Relaxed structures: Si0.59375Ge0.40625/Ge on Si0.5Ge0.5(001)

Each layer is strained to the substrate's lattice, and an alloy is one quasirandom cell.

A superlattice of the two layers (Ge66Si30), relaxed in r2SCAN:
96
Lattice="7.8362 0 0 0 7.8362 0 0 0 33.6648" pbc="T T T"
Ge 0 0.001 0.723
Ge 0.002 3.916 0.717
Si 3.916 3.922 0.715
Ge 3.919 7.83 0.733
Si 1.955 0.003 2.107
Si 1.986 3.914 2.075
Si 5.851 3.939 2.064
Si 5.882 7.815 2.106
Si 1.964 1.967 3.431
Si 1.944 5.868 3.408
Si 5.892 5.863 3.43
Ge 5.871 1.973 3.453
Si 0.036 1.992 4.792
Si 3.881 1.964 4.811
Si 0.013 5.841 4.76
Ge 3.906 5.872 4.799
Si 3.902 0.027 6.146
Si 0.041 3.926 6.145
Ge 0.016 7.826 6.122
Si 3.88 3.891 6.167
Ge 5.85 0.004 7.515
Si 1.957 3.917 7.541
Ge 5.881 3.913 7.486
Ge 1.987 0 7.571
Si 1.94 1.992 8.919
Ge 5.901 1.968 8.941
Si 1.992 5.842 8.913
Ge 5.842 5.866 8.933
Si 0.033 1.965 10.292
Ge 3.887 1.996 10.324
Si 3.882 5.841 10.317
Ge 0.036 5.872 10.285
Ge 0.02 0.028 11.692
Ge 0.013 3.892 11.703
Si 3.905 3.948 11.718
Ge 3.899 7.805 11.7
Si 5.858 3.94 13.045
Si 1.956 0.004 13.103
Si 1.978 3.917 13.087
Si 5.881 7.817 13.051
Si 1.968 1.963 14.435
Ge 5.866 1.961 14.417
Si 1.931 5.875 14.413
Si 5.906 5.877 14.393
Si 0.02 1.964 15.772
Si 3.895 1.958 15.793
Ge 3.922 5.88 15.757
Si 7.833 5.874 15.76
Ge 0.002 7.835 17.143
Ge 3.916 0.021 17.182
Ge 0.001 3.921 17.152
Ge 3.916 3.899 17.179
Ge 5.886 0.005 18.599
Ge 1.952 3.921 18.606
Ge 5.883 3.914 18.602
Ge 1.95 7.835 18.605
Ge 1.951 1.959 20.038
Ge 5.884 1.959 20.041
Ge 1.956 5.878 20.041
Ge 5.879 5.878 20.031
Ge 0 1.96 21.482
Ge 3.917 1.959 21.469
Ge 3.92 5.878 21.47
Ge 7.833 5.877 21.475
Ge 3.918 0 22.907
Ge 3.918 3.918 22.907
Ge 7.835 3.92 22.912
Ge 7.835 7.835 22.912
Ge 1.96 -0.001 24.345
Ge 5.876 0 24.346
Ge 1.959 3.919 24.346
Ge 5.876 3.918 24.347
Ge 1.958 1.958 25.781
Ge 5.877 1.958 25.782
Ge 1.959 5.878 25.782
Ge 5.877 5.878 25.783
Ge 0 1.957 27.219
Ge 3.918 1.959 27.216
Ge 0 5.879 27.221
Ge 3.918 5.877 27.217
Ge 0 0.001 28.662
Ge 3.918 0 28.65
Ge 0 3.917 28.653
Ge 3.918 3.918 28.65
Ge 1.966 0.002 30.093
Ge 1.961 3.916 30.086
Ge 5.875 3.918 30.087
Ge 5.87 7.835 30.094
Ge 1.967 1.961 31.529
Ge 5.869 1.962 31.525
Ge 1.964 5.874 31.52
Ge 5.872 5.874 31.527
Ge 7.833 1.958 32.945
Ge 0.004 5.878 32.948
Ge 3.921 1.982 32.981
Ge 3.914 5.852 32.97
